Relaxed surfaces of HfZr3C2 (R-3m)

Miller indices refer to the conventional cell with roughly a = 6.6 Å, c = 16.2 Å. A slab's termination, or an adsorbate's site, needn't be the most stable one. Unless it was free, the lattice is the bulk crystal's, which may come from another functional.

A (0001) slab (8 C, 4 Hf and 12 Zr atoms), relaxed in RPBE with the first 12 atoms held:
24
Lattice="6.6643 0 0 -3.3321 5.7714 0 0 0 24.5434" pbc="T T F"
Zr 1.571 0.907 6.272
Zr 5.094 0.907 6.272
Zr 3.332 3.958 6.272
Hf 0 3.848 6.378
C 0 1.924 7.593
C -1.666 4.809 7.593
C 1.666 4.809 7.593
Hf 0 0 8.823
Zr -1.585 2.933 8.935
Zr 1.585 2.933 8.935
Zr 0 5.677 8.935
C 0 3.848 10.326
Zr 0 2.009 11.696
Zr -1.592 4.767 11.696
Zr 1.592 4.767 11.696
Hf 3.332 1.924 11.777
C 3.332 0.002 13.052
C 1.668 2.885 13.052
C 4.997 2.885 13.052
Hf 0 3.848 14.253
Zr 1.758 1.015 14.415
Zr 4.906 1.015 14.415
Zr 3.332 3.742 14.415
C 3.332 1.924 15.502

A (0001) slab (8 C, 4 Hf and 12 Zr atoms), relaxed in RPBE with the first 12 atoms held:
24
Lattice="6.6643 0 0 -3.3321 5.7714 0 0 0 24.5434" pbc="T T F"
C 3.332 1.924 6.521
Zr 1.755 1.013 7.607
Zr 4.909 1.013 7.607
Zr 3.332 3.744 7.607
Hf 0 3.848 7.769
C 3.332 0 8.984
C -1.666 2.886 8.984
C 1.666 2.886 8.984
Hf 3.332 1.924 10.214
Zr 0 2.018 10.326
Zr -1.585 4.762 10.326
Zr 1.585 4.762 10.326
C 0 3.848 11.697
Zr -1.588 2.931 13.091
Zr 1.588 2.931 13.091
Zr 0 5.681 13.091
Hf 0 0 13.191
C 0 1.923 14.43
C -1.667 4.81 14.43
C 1.667 4.81 14.43
Hf 0 3.848 15.643
Zr 1.569 0.906 15.751
Zr 5.095 0.906 15.751
Zr 3.332 3.96 15.751

A (0001) slab with OH added as an adsorbate (8 C, 1 H, 4 Hf, 1 O and 12 Zr atoms), relaxed in RPBE with the first 12 atoms held:
26
Lattice="6.6643 0 0 -3.3321 5.7714 0 0 0 24.5434" pbc="T T F"
C 3.332 1.924 6.521
Zr 1.755 1.013 7.607
Zr 4.909 1.013 7.607
Zr 3.332 3.744 7.607
Hf 0 3.848 7.769
C 3.332 0 8.984
C -1.666 2.886 8.984
C 1.666 2.886 8.984
Hf 3.332 1.924 10.214
Zr 0 2.018 10.326
Zr -1.585 4.762 10.326
Zr 1.585 4.762 10.326
C 0.002 3.847 11.696
Zr -1.591 2.944 13.091
Zr 1.589 2.931 13.093
Zr -0.013 5.678 13.091
Hf -3.327 5.769 13.198
C 0.004 1.936 14.435
C -1.679 4.817 14.444
C 1.658 4.8 14.435
Zr 5.046 0.935 15.658
Hf -0.002 3.849 15.663
Zr 1.545 0.929 15.786
Zr 3.301 3.97 15.786
O 1.617 2.914 17.032
H 1.536 2.963 17.997

A (0001) slab with OH added as an adsorbate (8 C, 1 H, 4 Hf, 1 O and 12 Zr atoms), relaxed in RPBE with the first 12 atoms held:
26
Lattice="6.6643 0 0 -3.3321 5.7714 0 0 0 24.5434" pbc="T T F"
Zr 1.571 0.907 6.272
Zr 5.094 0.907 6.272
Zr 3.332 3.958 6.272
Hf 0 3.848 6.378
C 0 1.924 7.593
C -1.666 4.809 7.593
C 1.666 4.809 7.593
Hf 0 0 8.823
Zr -1.585 2.933 8.935
Zr 1.585 2.933 8.935
Zr 0 5.677 8.935
C 0 3.848 10.326
Zr -0.001 1.994 11.685
Zr -1.605 4.775 11.685
Zr 1.604 4.775 11.685
Hf 3.332 1.924 11.814
C 3.332 0.006 13.055
C 1.671 2.883 13.055
C 4.993 2.883 13.054
Hf 0 3.847 14.194
Zr 1.738 1.004 14.441
Zr 4.924 1.005 14.441
Zr 3.331 3.764 14.44
C 3.331 1.925 15.547
O 3.331 5.77 15.618
H 0.002 0 16.589

A (0001) slab with OH added as an adsorbate (8 C, 1 H, 4 Hf, 1 O and 12 Zr atoms), relaxed in RPBE with the first 12 atoms held:
26
Lattice="6.6643 0 0 -3.3321 5.7714 0 0 0 24.5434" pbc="T T F"
Zr 1.571 0.907 6.272
Zr 5.094 0.907 6.272
Zr 3.332 3.958 6.272
Hf 0 3.848 6.378
C 0 1.924 7.593
C -1.666 4.809 7.593
C 1.666 4.809 7.593
Hf 0 0 8.823
Zr -1.585 2.933 8.935
Zr 1.585 2.933 8.935
Zr 0 5.677 8.935
C 0 3.848 10.326
Zr -0.011 2.013 11.705
Zr -1.606 4.775 11.671
Zr 1.583 4.774 11.705
Hf 3.317 1.933 11.792
C 3.298 0.005 13.057
C 1.67 2.883 13.056
C 4.977 2.912 13.057
Hf -0.037 3.869 14.247
Zr 4.899 1.019 14.351
Zr 1.775 1.008 14.469
Zr 3.346 3.73 14.468
C 3.374 1.9 15.518
O -1.569 4.752 15.624
H -1.485 4.708 16.59
